Relaxed structures from a DFT study of 2,2,6,6-tetramethyl-3,5-heptanedione (enol) adsorbed on Si(100)-(2×1), with one Cl on each dimer atom

They can include metastable forms and reference structures, such as a clean host or a free molecule. Learned potentials proposed many of the starting structures, and made any amorphous part.

A slab (C11Cl16H52O2Si112), relaxed in r2SCAN+rVV10 with the first 64 atoms held:
193
Lattice="15.3747 0 0 0 15.3747 0 0 0 35" pbc="T T F"
H 1.139 0 5.004
H 2.705 0 5.004
H 4.983 0 5.004
H 6.548 0 5.004
H 8.826 0 5.004
H 10.392 0 5.004
H 12.67 0 5.004
H 14.236 0 5.004
H 1.137 3.844 5
H 2.707 3.844 5
H 4.981 3.844 5
H 6.55 3.844 5
H 8.824 3.844 5
H 10.394 3.844 5
H 12.668 3.844 5
H 14.238 3.844 5
H 1.139 7.687 5.004
H 2.705 7.687 5.004
H 4.983 7.687 5.004
H 6.548 7.687 5.004
H 8.826 7.687 5.004
H 10.392 7.687 5.004
H 12.67 7.687 5.004
H 14.236 7.687 5.004
H 1.137 11.531 5
H 2.707 11.531 5
H 4.981 11.531 5
H 6.55 11.531 5
H 8.824 11.531 5
H 10.394 11.531 5
H 12.668 11.531 5
H 14.238 11.531 5
Si 0 0 5.927
Si 3.844 0 5.927
Si 7.687 0 5.927
Si 11.531 0 5.927
Si 0 3.844 5.927
Si 3.844 3.844 5.927
Si 7.687 3.844 5.927
Si 11.531 3.844 5.927
Si 0 7.687 5.927
Si 3.844 7.687 5.927
Si 7.687 7.687 5.927
Si 11.531 7.687 5.927
Si 0 11.531 5.927
Si 3.844 11.531 5.927
Si 7.687 11.531 5.927
Si 11.531 11.531 5.927
Si 0 1.922 7.286
Si 3.844 1.922 7.286
Si 7.687 1.922 7.286
Si 11.531 1.922 7.286
Si 0 5.766 7.286
Si 3.844 5.766 7.286
Si 7.687 5.766 7.286
Si 11.531 5.766 7.286
Si 0 9.609 7.286
Si 3.844 9.609 7.286
Si 7.687 9.609 7.286
Si 11.531 9.609 7.286
Si 0 13.453 7.286
Si 3.844 13.453 7.286
Si 7.687 13.453 7.286
Si 11.531 13.453 7.286
Si 1.922 1.953 8.643
Si 5.765 1.953 8.643
Si 9.609 1.953 8.643
Si 13.453 1.953 8.643
Si 1.922 5.735 8.644
Si 5.765 5.736 8.644
Si 9.609 5.736 8.645
Si 13.452 5.734 8.643
Si 1.922 9.64 8.643
Si 5.766 9.641 8.643
Si 9.609 9.64 8.644
Si 13.453 9.64 8.643
Si 1.922 13.422 8.644
Si 5.765 13.423 8.644
Si 9.609 13.422 8.644
Si 13.453 13.422 8.643
Si 1.923 0.001 9.923
Si 5.764 0.001 9.923
Si 9.61 0 9.924
Si 13.454 0 9.923
Si 1.921 7.688 9.923
Si 5.766 7.689 9.922
Si 9.609 7.689 9.926
Si 13.451 7.687 9.923
Si 1.922 3.843 10.078
Si 5.765 3.844 10.078
Si 9.609 3.844 10.078
Si 13.454 3.844 10.078
Si 1.921 11.53 10.078
Si 5.765 11.532 10.078
Si 9.61 11.53 10.08
Si 13.452 11.531 10.079
Si 0.002 0 11.245
Si 3.843 0 11.247
Si 7.687 0.002 11.244
Si 11.533 0 11.246
Si 3.844 7.69 11.243
Si 7.686 7.689 11.248
Si 11.531 7.69 11.25
Si 15.372 7.686 11.244
Si 0.001 3.842 11.477
Si 3.843 3.843 11.475
Si 7.686 3.845 11.475
Si 11.532 3.843 11.475
Si -0.001 11.53 11.475
Si 3.843 11.532 11.476
Si 7.687 11.531 11.475
Si 11.532 11.53 11.478
Si 0 1.827 12.729
Si 3.842 1.829 12.729
Si 7.686 1.83 12.726
Si 11.534 1.829 12.727
Si 0.002 5.857 12.726
Si 3.845 5.861 12.721
Si 7.686 5.858 12.728
Si 11.531 5.857 12.726
Si 3.841 9.518 12.726
Si 7.684 9.518 12.73
Si 11.534 9.517 12.737
Si 15.37 9.514 12.724
Si 0.002 13.546 12.723
Si 3.842 13.546 12.729
Si 7.685 13.547 12.723
Si 11.534 13.546 12.727
Si 1.921 1.206 13.944
Si 5.765 1.209 13.94
Si 9.609 1.213 13.936
Si 13.454 1.204 13.943
Si 1.926 6.483 13.935
Si 5.764 6.479 13.94
Si 9.609 6.476 13.94
Si 13.454 6.473 13.938
Si 1.917 8.904 13.939
Si 5.761 8.898 13.942
Si 9.606 8.894 13.939
Si 1.92 14.16 13.946
Si 5.765 14.165 13.94
Si 9.608 14.17 13.931
Si 13.457 14.159 13.943
Si 13.456 8.893 13.952
Cl 1.92 1.911 15.879
Cl 5.767 1.913 15.876
Cl 9.61 1.911 15.873
Cl 13.453 1.904 15.88
Cl 1.949 5.764 15.865
Cl 5.763 5.776 15.876
Cl 9.612 5.777 15.878
Cl 13.454 5.757 15.87
Cl 1.874 9.631 15.861
Cl 5.747 9.595 15.88
Cl 9.597 9.589 15.881
Cl 13.469 9.56 15.903
Cl 13.483 13.436 15.867
Cl 1.917 13.45 15.876
Cl 5.766 13.46 15.875
Cl 9.607 13.474 15.868
H 11.419 11.399 17.401
H 0.162 7.331 17.635
H 2.383 8.425 18.307
C 11.315 11.933 18.348
H 11.816 12.895 18.252
H 10.252 12.112 18.523
C 0.034 7.068 18.686
H 15.002 11.505 18.725
H 11.153 9.194 18.802
O 0.687 10.43 18.844
O 14.043 11.861 18.814
H 0.528 6.108 18.857
H 14.342 6.94 18.876
C 13.348 10.828 19.248
C 15.371 9.477 19.273
C 2.16 8.212 19.352
C 13.961 9.621 19.473
C 11.888 11.118 19.512
H 2.618 7.256 19.613
C 0.656 8.138 19.595
C 11.075 9.835 19.683
H 13.379 8.784 19.822
H 10.024 10.093 19.821
H 2.619 8.995 19.956
H 11.392 9.265 20.558
H 12.395 12.873 20.699
C 11.815 11.955 20.801
H 10.775 12.222 21.002
C 0.394 7.787 21.068
H 0.877 6.836 21.304
H 14.705 7.686 21.283
H 0.806 8.55 21.731
H 12.197 11.393 21.655

A slab (C11Cl16H52O2Si112), relaxed in r2SCAN+rVV10 with the first 64 atoms held:
193
Lattice="15.3747 0 0 0 15.3747 0 0 0 35" pbc="T T F"
H 1.139 0 5.004
H 2.705 0 5.004
H 4.983 0 5.004
H 6.548 0 5.004
H 8.826 0 5.004
H 10.392 0 5.004
H 12.67 0 5.004
H 14.236 0 5.004
H 1.137 3.844 5
H 2.707 3.844 5
H 4.981 3.844 5
H 6.55 3.844 5
H 8.824 3.844 5
H 10.394 3.844 5
H 12.668 3.844 5
H 14.238 3.844 5
H 1.139 7.687 5.004
H 2.705 7.687 5.004
H 4.983 7.687 5.004
H 6.548 7.687 5.004
H 8.826 7.687 5.004
H 10.392 7.687 5.004
H 12.67 7.687 5.004
H 14.236 7.687 5.004
H 1.137 11.531 5
H 2.707 11.531 5
H 4.981 11.531 5
H 6.55 11.531 5
H 8.824 11.531 5
H 10.394 11.531 5
H 12.668 11.531 5
H 14.238 11.531 5
Si 0 0 5.927
Si 3.844 0 5.927
Si 7.687 0 5.927
Si 11.531 0 5.927
Si 0 3.844 5.927
Si 3.844 3.844 5.927
Si 7.687 3.844 5.927
Si 11.531 3.844 5.927
Si 0 7.687 5.927
Si 3.844 7.687 5.927
Si 7.687 7.687 5.927
Si 11.531 7.687 5.927
Si 0 11.531 5.927
Si 3.844 11.531 5.927
Si 7.687 11.531 5.927
Si 11.531 11.531 5.927
Si 0 1.922 7.286
Si 3.844 1.922 7.286
Si 7.687 1.922 7.286
Si 11.531 1.922 7.286
Si 0 5.766 7.286
Si 3.844 5.766 7.286
Si 7.687 5.766 7.286
Si 11.531 5.766 7.286
Si 0 9.609 7.286
Si 3.844 9.609 7.286
Si 7.687 9.609 7.286
Si 11.531 9.609 7.286
Si 0 13.453 7.286
Si 3.844 13.453 7.286
Si 7.687 13.453 7.286
Si 11.531 13.453 7.286
Si 1.922 1.953 8.643
Si 5.766 1.954 8.643
Si 9.609 1.953 8.643
Si 13.453 1.953 8.643
Si 1.922 5.735 8.643
Si 5.765 5.735 8.645
Si 9.609 5.735 8.643
Si 13.453 5.735 8.644
Si 1.922 9.64 8.643
Si 5.766 9.64 8.643
Si 9.609 9.641 8.643
Si 13.453 9.64 8.643
Si 1.922 13.423 8.643
Si 5.766 13.423 8.644
Si 9.609 13.423 8.643
Si 13.453 13.422 8.644
Si 1.923 0.001 9.922
Si 5.767 0.002 9.922
Si 9.609 0.001 9.923
Si 13.454 0 9.923
Si 1.921 7.688 9.923
Si 5.764 7.688 9.925
Si 9.609 7.688 9.922
Si 13.453 7.688 9.924
Si 1.923 3.844 10.079
Si 5.765 3.844 10.08
Si 9.608 3.844 10.078
Si 13.454 3.843 10.079
Si 1.922 11.531 10.078
Si 5.766 11.53 10.077
Si 9.609 11.532 10.077
Si 13.453 11.53 10.078
Si 0.002 0 11.245
Si 3.846 0.003 11.243
Si 7.688 0 11.247
Si 11.531 0.001 11.244
Si 0 7.689 11.247
Si 3.841 7.689 11.248
Si 7.688 7.689 11.244
Si 11.531 7.688 11.245
Si 0.002 3.843 11.476
Si 3.843 3.843 11.479
Si 7.687 3.844 11.476
Si 11.53 3.844 11.474
Si -0.001 11.53 11.475
Si 3.844 11.53 11.473
Si 7.688 11.533 11.475
Si 11.531 11.532 11.474
Si 0.005 1.828 12.729
Si 3.842 1.827 12.731
Si 7.686 1.829 12.728
Si 11.53 1.831 12.725
Si 0.001 5.858 12.726
Si 3.845 5.86 12.729
Si 7.687 5.861 12.724
Si 11.53 5.859 12.726
Si 0.002 9.517 12.729
Si 3.841 9.519 12.729
Si 7.687 9.518 12.724
Si 11.53 9.517 12.725
Si 0.002 13.545 12.725
Si 3.847 13.547 12.717
Si 7.685 13.546 12.729
Si 11.53 13.547 12.725
Si 1.923 1.197 13.946
Si 5.765 1.207 13.942
Si 9.609 1.21 13.94
Si 13.453 1.214 13.935
Si 1.922 6.48 13.94
Si 5.768 6.486 13.939
Si 9.609 6.48 13.939
Si 13.453 6.478 13.938
Si 5.765 8.907 13.94
Si 9.608 8.899 13.939
Si 13.451 8.896 13.936
Si 1.928 14.151 13.937
Si 5.763 14.162 13.945
Si 9.609 14.165 13.94
Si 13.453 14.172 13.932
Si 1.921 8.9 13.95
Cl 1.919 1.885 15.886
Cl 5.765 1.912 15.876
Cl 9.612 1.912 15.876
Cl 13.454 1.909 15.874
Cl 1.917 5.765 15.875
Cl 5.781 5.772 15.87
Cl 9.611 5.777 15.875
Cl 13.454 5.778 15.876
Cl 1.905 9.589 15.893
Cl 5.75 9.637 15.861
Cl 9.607 9.601 15.874
Cl 13.446 9.596 15.873
Cl 1.973 13.415 15.853
Cl 5.756 13.461 15.878
Cl 9.611 13.462 15.875
Cl 13.453 13.487 15.874
H 3.675 7.623 17.516
H 14.836 11.617 17.596
H 0.492 13.913 18.14
H 5.148 8.122 18.353
C 4.208 7.586 18.468
H 4.427 6.541 18.694
H 3.673 11.28 18.715
C 14.579 11.551 18.655
O 4.055 10.335 18.845
H 13.612 12.038 18.803
O 2.567 12.308 18.78
H 1.471 7.363 18.894
H 14.466 10.496 18.911
C 1.626 11.605 19.217
C 0.302 13.735 19.198
C 3.034 9.622 19.277
C 1.803 10.206 19.455
C 0.27 12.243 19.516
H 14.712 14.181 19.452
C 3.361 8.183 19.599
C 2.101 7.34 19.786
H 0.977 9.61 19.806
H 1.082 14.242 19.765
H 2.387 6.303 19.971
H 1.508 7.675 20.64
H 5.086 8.785 20.785
C 4.183 8.186 20.9
C 15.324 12.044 21.005
H 4.474 7.163 21.149
H 14.36 12.505 21.233
H 15.266 10.989 21.274
H 0.708 12.515 21.634
H 3.6 8.59 21.73

A slab (C11Cl16H52O2Si112), relaxed in r2SCAN+rVV10 with the first 64 atoms held:
193
Lattice="15.3747 0 0 0 15.3747 0 0 0 35" pbc="T T F"
H 1.139 0 5.004
H 2.705 0 5.004
H 4.983 0 5.004
H 6.548 0 5.004
H 8.826 0 5.004
H 10.392 0 5.004
H 12.67 0 5.004
H 14.236 0 5.004
H 1.137 3.844 5
H 2.707 3.844 5
H 4.981 3.844 5
H 6.55 3.844 5
H 8.824 3.844 5
H 10.394 3.844 5
H 12.668 3.844 5
H 14.238 3.844 5
H 1.139 7.687 5.004
H 2.705 7.687 5.004
H 4.983 7.687 5.004
H 6.548 7.687 5.004
H 8.826 7.687 5.004
H 10.392 7.687 5.004
H 12.67 7.687 5.004
H 14.236 7.687 5.004
H 1.137 11.531 5
H 2.707 11.531 5
H 4.981 11.531 5
H 6.55 11.531 5
H 8.824 11.531 5
H 10.394 11.531 5
H 12.668 11.531 5
H 14.238 11.531 5
Si 0 0 5.927
Si 3.844 0 5.927
Si 7.687 0 5.927
Si 11.531 0 5.927
Si 0 3.844 5.927
Si 3.844 3.844 5.927
Si 7.687 3.844 5.927
Si 11.531 3.844 5.927
Si 0 7.687 5.927
Si 3.844 7.687 5.927
Si 7.687 7.687 5.927
Si 11.531 7.687 5.927
Si 0 11.531 5.927
Si 3.844 11.531 5.927
Si 7.687 11.531 5.927
Si 11.531 11.531 5.927
Si 0 1.922 7.286
Si 3.844 1.922 7.286
Si 7.687 1.922 7.286
Si 11.531 1.922 7.286
Si 0 5.766 7.286
Si 3.844 5.766 7.286
Si 7.687 5.766 7.286
Si 11.531 5.766 7.286
Si 0 9.609 7.286
Si 3.844 9.609 7.286
Si 7.687 9.609 7.286
Si 11.531 9.609 7.286
Si 0 13.453 7.286
Si 3.844 13.453 7.286
Si 7.687 13.453 7.286
Si 11.531 13.453 7.286
Si 1.922 1.954 8.642
Si 5.766 1.952 8.645
Si 9.608 1.954 8.642
Si 13.453 1.953 8.643
Si 1.922 5.736 8.644
Si 5.766 5.735 8.644
Si 9.609 5.735 8.643
Si 13.453 5.735 8.643
Si 1.922 9.639 8.642
Si 5.766 9.64 8.644
Si 9.609 9.639 8.643
Si 13.453 9.64 8.643
Si 1.922 13.422 8.643
Si 5.766 13.422 8.644
Si 9.609 13.422 8.643
Si 13.453 13.422 8.643
Si 1.92 0.001 9.92
Si 5.766 -0.001 9.926
Si 9.607 0.001 9.921
Si 13.451 0 9.923
Si 1.921 7.688 9.924
Si 5.766 7.688 9.924
Si 9.61 7.687 9.923
Si 13.454 7.687 9.923
Si 1.921 3.844 10.078
Si 5.765 3.843 10.079
Si 9.61 3.844 10.079
Si 13.453 3.844 10.079
Si 1.921 11.53 10.076
Si 5.766 11.532 10.079
Si 9.608 11.53 10.077
Si 13.452 11.531 10.078
Si 0 0.001 11.243
Si 3.84 0.001 11.244
Si 11.527 0.001 11.244
Si -0.001 7.688 11.247
Si 3.844 7.688 11.246
Si 7.688 7.687 11.246
Si 11.532 7.687 11.245
Si 7.688 15.372 11.248
Si -0.001 3.844 11.476
Si 3.843 3.844 11.475
Si 7.687 3.843 11.475
Si 11.531 3.844 11.477
Si 0 11.53 11.473
Si 3.843 11.53 11.474
Si 7.688 11.531 11.478
Si 11.529 11.53 11.474
Si -0.001 1.828 12.726
Si 3.841 1.829 12.726
Si 7.688 1.829 12.726
Si 11.531 1.828 12.727
Si 3.843 5.858 12.727
Si 7.688 5.858 12.727
Si 11.532 5.859 12.727
Si 15.373 5.859 12.728
Si 3.843 9.517 12.727
Si 7.689 9.516 12.728
Si 11.531 9.516 12.724
Si 15.372 9.517 12.729
Si 0 13.545 12.721
Si 3.838 13.546 12.722
Si 7.691 13.544 12.734
Si 11.527 13.546 12.721
Si 1.92 1.208 13.94
Si 5.764 1.209 13.937
Si 9.609 1.21 13.94
Si 13.453 1.2 13.937
Si 1.921 6.479 13.94
Si 5.766 6.477 13.938
Si 9.609 6.479 13.94
Si 13.452 6.481 13.942
Si 1.921 8.898 13.94
Si 5.766 8.895 13.937
Si 9.612 8.898 13.941
Si 13.45 8.902 13.946
Si 1.918 14.164 13.939
Si 5.76 14.165 13.93
Si 13.45 14.155 13.932
Si 9.613 14.165 13.953
Cl 1.92 1.91 15.876
Cl 5.766 1.905 15.876
Cl 9.607 1.924 15.873
Cl 13.455 1.89 15.879
Cl 1.923 5.776 15.876
Cl 5.766 5.775 15.875
Cl 9.608 5.778 15.877
Cl 13.452 5.771 15.875
Cl 1.923 9.601 15.876
Cl 5.771 9.595 15.875
Cl 9.641 9.604 15.871
Cl 13.448 9.611 15.877
Cl 13.413 13.436 15.853
Cl 1.906 13.461 15.874
Cl 5.742 13.457 15.864
Cl 9.625 13.477 15.896
H 7.855 11.078 17.6
H 11.531 0.292 17.74
H 7.39 12.71 18.101
H 13.819 14.732 18.316
H 11.254 11.606 18.44
C 7.434 11.666 18.416
O 10.346 11.142 18.59
H 6.415 11.319 18.604
O 12.234 12.722 18.624
C 11.394 0.526 18.797
H 10.323 0.539 19.007
H 11.793 1.528 18.978
H 8.725 9.421 19.338
C 11.56 13.51 19.329
C 9.676 11.975 19.361
C 13.627 14.924 19.37
H 14.022 0.537 19.62
C 8.273 11.522 19.697
C 12.133 14.881 19.681
C 10.24 13.162 19.759
H 14.172 14.177 19.949
C 8.31 10.048 20.126
H 7.296 9.71 20.345
H 9.677 13.838 20.38
H 7.528 13.408 20.502
C 7.647 12.366 20.805
H 8.917 9.918 21.025
H 6.653 11.976 21.033
C 11.908 15.212 21.16
H 12.364 0.803 21.387
H 10.85 15.281 21.415
H 8.242 12.334 21.72
H 12.366 14.461 21.807

A slab (C11Cl16H52O2Si112), relaxed in r2SCAN+rVV10 with the first 64 atoms held:
193
Lattice="15.3747 0 0 0 15.3747 0 0 0 35" pbc="T T F"
H 1.139 0 5.004
H 2.705 0 5.004
H 4.983 0 5.004
H 6.548 0 5.004
H 8.826 0 5.004
H 10.392 0 5.004
H 12.67 0 5.004
H 14.236 0 5.004
H 1.137 3.844 5
H 2.707 3.844 5
H 4.981 3.844 5
H 6.55 3.844 5
H 8.824 3.844 5
H 10.394 3.844 5
H 12.668 3.844 5
H 14.238 3.844 5
H 1.139 7.687 5.004
H 2.705 7.687 5.004
H 4.983 7.687 5.004
H 6.548 7.687 5.004
H 8.826 7.687 5.004
H 10.392 7.687 5.004
H 12.67 7.687 5.004
H 14.236 7.687 5.004
H 1.137 11.531 5
H 2.707 11.531 5
H 4.981 11.531 5
H 6.55 11.531 5
H 8.824 11.531 5
H 10.394 11.531 5
H 12.668 11.531 5
H 14.238 11.531 5
Si 0 0 5.927
Si 3.844 0 5.927
Si 7.687 0 5.927
Si 11.531 0 5.927
Si 0 3.844 5.927
Si 3.844 3.844 5.927
Si 7.687 3.844 5.927
Si 11.531 3.844 5.927
Si 0 7.687 5.927
Si 3.844 7.687 5.927
Si 7.687 7.687 5.927
Si 11.531 7.687 5.927
Si 0 11.531 5.927
Si 3.844 11.531 5.927
Si 7.687 11.531 5.927
Si 11.531 11.531 5.927
Si 0 1.922 7.286
Si 3.844 1.922 7.286
Si 7.687 1.922 7.286
Si 11.531 1.922 7.286
Si 0 5.766 7.286
Si 3.844 5.766 7.286
Si 7.687 5.766 7.286
Si 11.531 5.766 7.286
Si 0 9.609 7.286
Si 3.844 9.609 7.286
Si 7.687 9.609 7.286
Si 11.531 9.609 7.286
Si 0 13.453 7.286
Si 3.844 13.453 7.286
Si 7.687 13.453 7.286
Si 11.531 13.453 7.286
Si 1.922 1.953 8.644
Si 5.765 1.952 8.643
Si 9.609 1.952 8.643
Si 13.453 1.952 8.643
Si 1.922 5.736 8.644
Si 5.765 5.736 8.644
Si 9.609 5.736 8.643
Si 13.453 5.735 8.643
Si 1.922 9.641 8.644
Si 5.765 9.643 8.643
Si 9.61 9.642 8.643
Si 13.453 9.641 8.643
Si 1.922 13.423 8.644
Si 5.766 13.423 8.644
Si 9.609 13.423 8.644
Si 13.453 13.423 8.644
Si 1.923 0.001 9.925
Si 5.766 0.001 9.925
Si 9.609 0.001 9.924
Si 13.453 0.001 9.925
Si 1.922 7.688 9.925
Si 5.764 7.69 9.921
Si 9.611 7.69 9.921
Si 13.454 7.688 9.922
Si 1.922 3.844 10.078
Si 5.765 3.843 10.077
Si 9.61 3.844 10.077
Si 13.453 3.843 10.078
Si 1.923 11.532 10.08
Si 5.766 11.533 10.08
Si 9.609 11.533 10.079
Si 13.453 11.532 10.079
Si 0.001 0.002 11.247
Si 3.845 0.002 11.248
Si 7.688 0.003 11.248
Si 11.531 0.002 11.248
Si -0.001 7.689 11.247
Si 3.845 7.689 11.247
Si 7.687 7.693 11.239
Si 11.532 7.688 11.244
Si 0 3.843 11.475
Si 3.844 3.842 11.475
Si 7.688 3.842 11.471
Si 11.532 3.843 11.475
Si 0.001 11.532 11.477
Si 3.845 11.534 11.479
Si 7.687 11.535 11.479
Si 11.531 11.533 11.476
Si 0.001 1.83 12.73
Si 3.848 1.83 12.73
Si 7.686 1.831 12.728
Si 11.53 1.831 12.73
Si 3.846 5.857 12.725
Si 7.689 5.861 12.711
Si 11.531 5.858 12.724
Si 15.373 5.858 12.727
Si 0.001 9.517 12.73
Si 3.846 9.518 12.731
Si 7.688 9.518 12.727
Si 11.532 9.517 12.724
Si 0.001 13.547 12.729
Si 3.847 13.549 12.731
Si 11.53 13.548 12.729
Si 7.686 13.551 12.731
Si 1.925 1.213 13.942
Si 9.607 1.217 13.946
Si 13.453 1.212 13.941
Si 1.922 6.476 13.934
Si 5.773 6.475 13.93
Si 9.606 6.473 13.933
Si 13.45 6.478 13.941
Si 1.923 8.895 13.942
Si 5.769 8.892 13.941
Si 9.611 8.893 13.935
Si 13.452 8.897 13.941
Si 1.923 14.168 13.942
Si 5.766 14.175 13.947
Si 9.609 14.171 13.944
Si 13.453 14.167 13.941
Si 5.768 1.222 13.955
Cl 1.934 1.915 15.878
Cl 9.605 1.924 15.879
Cl 13.454 1.915 15.877
Cl 5.782 1.956 15.872
Cl 1.922 5.77 15.87
Cl 5.807 5.755 15.856
Cl 9.581 5.756 15.859
Cl 13.442 5.779 15.879
Cl 1.926 9.583 15.884
Cl 5.772 9.573 15.887
Cl 9.62 9.601 15.87
Cl 13.45 9.596 15.878
Cl 1.922 13.462 15.877
Cl 5.766 13.462 15.88
Cl 9.61 13.465 15.879
Cl 13.453 13.463 15.877
H 3.904 3.99 17.406
H 3.979 6.506 18.087
O 6.416 3.949 18.415
H 10.226 6.985 18.429
C 3.729 3.75 18.455
H 7.857 4.366 18.495
H 8.899 8.152 18.45
H 4.133 2.753 18.636
H 2.651 3.727 18.628
O 8.623 4.967 18.828
C 5.882 4.819 19.144
C 3.763 6.169 19.102
C 9.644 7.648 19.069
H 2.677 6.115 19.215
C 4.372 4.786 19.374
H 10.313 8.405 19.486
C 8.032 5.859 19.597
C 6.67 5.826 19.783
H 4.131 6.924 19.798
C 8.972 6.869 20.211
H 10.57 5.399 20.38
H 6.2 6.562 20.412
H 7.503 8.436 20.585
C 4.129 4.397 20.841
H 3.055 4.348 21.032
C 10.037 6.106 21.014
H 4.56 3.418 21.061
C 8.244 7.848 21.13
H 10.756 6.814 21.432
H 4.564 5.125 21.528
H 8.969 8.541 21.56
H 9.579 5.555 21.839
H 7.744 7.333 21.953
